Relaxed structures: P6/mmm YGa2(11-20) on Fm-3m TiN(100)

3 cells of YGa2(11-20) on 10 of TiN(100), with [1-10-1] along [010]; the film is strained by +2.1% and −1.3% in the plane and −0.1% along its normal. The learned potential PET-MAD placed the film on the substrate, for up to three pairs of terminations. DFT then relaxed up to 6 Å on each side of the interface, with the rest of the substrate held and the rest of the film rigid, and the same atoms of each slab alone.

The interface (36 Ga, 60 N, 60 Ti and 18 Y atoms), relaxed in r2SCAN+rVV10:
174
Lattice="-5.9858 5.9858 0 -8.9787 -5.9858 0 0 0 38.4" pbc="T T F"
N -8.977 -2.993 7.228
N -5.984 -2.993 7.228
N -11.97 0 7.228
N -8.977 0 7.228
N -5.984 0 7.228
N -2.992 0 7.228
N -8.977 2.992 7.228
N -5.984 2.993 7.228
N -2.991 2.993 7.228
N -5.984 5.985 7.228
Ti -7.482 -4.492 7.41
Ti -10.475 -1.499 7.41
Ti -7.482 -1.499 7.41
Ti -4.489 -1.499 7.41
Ti -10.475 1.494 7.41
Ti -7.482 1.494 7.41
Ti -4.489 1.494 7.41
Ti -1.496 1.494 7.41
Ti -7.482 4.487 7.41
Ti -4.489 4.487 7.41
N -7.482 -4.491 9.391
Ti -8.981 -2.995 9.411
Ti -5.988 -2.995 9.411
N -10.475 -1.498 9.391
N -7.483 -1.498 9.391
N -4.49 -1.498 9.391
Ti -11.974 -0.002 9.411
Ti -8.981 -0.002 9.411
Ti -5.988 -0.002 9.411
Ti -2.995 -0.002 9.411
Ti -0.002 -0.002 9.411
N -10.475 1.495 9.391
N -7.482 1.495 9.391
N -4.49 1.495 9.391
N -1.497 1.495 9.391
Ti -8.981 2.991 9.411
Ti -5.988 2.991 9.411
Ti -2.995 2.991 9.411
N -7.483 4.488 9.391
N -4.49 4.488 9.391
Ti -7.485 -4.49 11.491
N -8.979 -2.994 11.521
N -5.986 -2.994 11.521
Ti -10.478 -1.497 11.491
Ti -7.485 -1.497 11.491
Ti -4.492 -1.497 11.491
N -11.972 -0.001 11.521
N -8.979 -0.001 11.521
N -5.986 -0.001 11.521
N -2.993 -0.001 11.521
N 0 -0.001 11.521
Ti -10.478 1.496 11.491
Ti -7.485 1.496 11.491
Ti -4.492 1.496 11.491
Ti -1.499 1.496 11.491
N -8.979 2.992 11.521
N -5.986 2.992 11.521
N -2.993 2.992 11.521
Ti -7.485 4.489 11.491
Ti -4.492 4.489 11.491
N -7.483 -4.491 13.588
Ti -8.97 -2.998 13.637
Ti -5.986 -2.998 13.641
N -10.478 -1.493 13.599
N -7.484 -1.496 13.62
N -4.489 -1.502 13.599
Ti -11.986 0.012 13.632
Ti -8.977 0.001 13.648
Ti -2.99 -0.013 13.634
Ti -0.009 0.005 13.62
N -10.473 1.493 13.6
N -7.481 1.49 13.625
N -4.491 1.491 13.6
N -1.504 1.5 13.584
Ti -8.978 2.996 13.645
Ti -5.994 2.996 13.648
Ti -2.993 2.99 13.627
N -7.483 4.486 13.597
N -4.49 4.487 13.6
Ti -5.984 -0.007 13.651
Ti -7.472 -4.465 15.693
N -8.986 -2.985 15.733
Ti -13.44 -1.513 15.725
Ti -10.478 -1.48 15.728
Ti -4.513 -1.509 15.725
N -2.995 -0.012 15.744
N -0.01 0.005 15.693
Ti -10.437 1.476 15.731
Ti -4.513 1.503 15.73
Ti -1.54 1.541 15.678
N -3.001 3.001 15.745
Ti -7.475 4.445 15.71
N -5.987 -3 15.758
Ti -7.505 -1.492 15.778
N -11.979 0.01 15.757
N -8.965 -0.001 15.776
N -5.989 -0.019 15.767
Ti -7.461 1.48 15.795
N -8.968 2.983 15.766
N -5.983 2.991 15.759
Ti -9.024 -5.934 17.628
N -7.548 -4.49 17.78
Ti -5.957 -3.08 17.795
Ti -11.958 -2.991 17.823
Ti -9.046 -3.03 17.788
N -10.511 -1.476 17.789
N -4.482 -1.543 17.804
Ti -5.939 -0.078 17.844
Ti -11.99 0.012 17.835
Ti -2.987 -0.01 17.768
N -10.452 1.504 17.806
N -4.46 1.476 17.777
N -1.518 1.469 17.792
Ti -8.976 3.038 17.839
Ti -5.907 3.015 17.811
N -7.434 4.522 17.825
N -13.499 -1.429 17.935
Ti -8.997 -0.002 17.872
N -7.488 -1.561 17.995
N -7.439 1.5 18.007
Ga -10.464 -3.002 20.343
Ga -2.829 -1.802 20.433
Ga -4.872 -0.271 20.421
Ga -11.884 1.233 20.406
Ga -4.173 2.405 20.395
Y -7.602 -2.098 20.492
Ga -9.776 -0.081 20.52
Y -7.169 1.653 20.467
Y -5.377 5.247 20.496
Ga -9.505 -4.076 22.435
Ga -7.154 -4.655 22.52
Ga -7.45 4.001 22.505
Ga -6.106 -0.652 22.621
Ga -8.457 0.067 22.649
Ga -5.08 3.299 22.605
Y -3.196 0.606 22.693
Y -10.323 2.66 22.656
Y -11.363 -1.294 22.758
Ga -10.556 -3.638 24.644
Y -7.772 -2.333 24.668
Ga -2.611 -1.701 24.664
Ga -4.935 -1.004 24.701
Ga -9.639 0.341 24.718
Ga -11.972 1.016 24.671
Y -6.798 1.673 24.717
Ga -3.946 2.916 24.709
Y -5.781 5.645 24.697
Ga -7.114 -4.662 26.776
Ga -9.444 -3.991 26.776
Y -11.271 -1.336 26.795
Ga -6.117 -0.671 26.776
Ga -8.447 -0.001 26.776
Y -3.29 0.66 26.795
Y -10.274 2.655 26.795
Ga -5.119 3.319 26.776
Ga -7.449 3.99 26.776
Ga -10.577 -3.673 28.902
Y -7.781 -2.336 28.888
Ga -2.596 -1.678 28.902
Ga -4.986 -1.002 28.902
Ga -9.579 0.317 28.902
Ga -11.97 0.993 28.902
Y -6.784 1.655 28.888
Ga -3.988 2.988 28.902
Y -5.786 5.645 28.888
Y -11.268 -1.341 30.865
Y -3.287 0.654 30.865
Y -10.27 2.649 30.865
Ga -7.057 -4.683 31.16
Ga -9.497 -3.973 31.158
Ga -6.059 -0.693 31.16
Ga -8.499 0.017 31.158
Ga -5.062 3.298 31.16
Ga -7.502 4.008 31.158

The strained slab of P6/mmm YGa2(11-20) alone (36 Ga and 18 Y atoms), relaxed in r2SCAN+rVV10:
54
Lattice="-5.9858 5.9858 0 -8.9787 -5.9858 0 0 0 24" pbc="T T F"
Ga -10.511 -3.608 6.582
Ga -2.574 -1.658 6.586
Ga -4.935 -0.754 6.58
Ga -9.606 0.033 6.58
Ga -11.962 0.941 6.588
Ga -4.033 2.838 6.584
Y -7.703 -2.381 6.818
Y -6.843 1.651 6.817
Y -5.769 5.617 6.817
Ga -7.063 -4.689 8.83
Ga -9.446 -4.027 8.829
Ga -6.087 -0.73 8.833
Ga -8.454 -0.003 8.833
Ga -5.092 3.295 8.829
Ga -7.476 3.955 8.829
Y -11.279 -1.376 8.9
Y -3.259 0.641 8.908
Y -10.263 2.628 8.867
Ga -10.593 -3.696 10.953
Y -7.764 -2.361 10.966
Ga -2.623 -1.716 10.958
Ga -4.939 -1.01 10.954
Ga -9.602 0.28 10.953
Ga -11.917 0.986 10.959
Y -6.777 1.631 10.965
Ga -3.946 2.966 10.954
Y -5.774 5.621 10.966
Ga -7.103 -4.688 13.05
Ga -9.433 -4.017 13.05
Ga -6.105 -0.697 13.05
Ga -8.436 -0.027 13.05
Ga -5.108 3.293 13.05
Ga -7.438 3.964 13.05
Y -11.26 -1.361 13.069
Y -3.279 0.634 13.069
Y -10.262 2.629 13.069
Ga -10.566 -3.699 15.176
Y -7.77 -2.361 15.162
Ga -2.584 -1.704 15.176
Ga -4.975 -1.028 15.176
Ga -9.568 0.292 15.176
Ga -11.958 0.967 15.176
Y -6.773 1.629 15.162
Ga -3.977 2.963 15.176
Y -5.775 5.62 15.162
Y -11.257 -1.367 17.139
Y -3.276 0.628 17.139
Y -10.259 2.623 17.139
Ga -9.486 -3.999 17.432
Ga -6.048 -0.719 17.433
Ga -8.488 -0.009 17.432
Ga -13.032 1.277 17.433
Ga -5.051 3.272 17.433
Ga -7.49 3.982 17.432
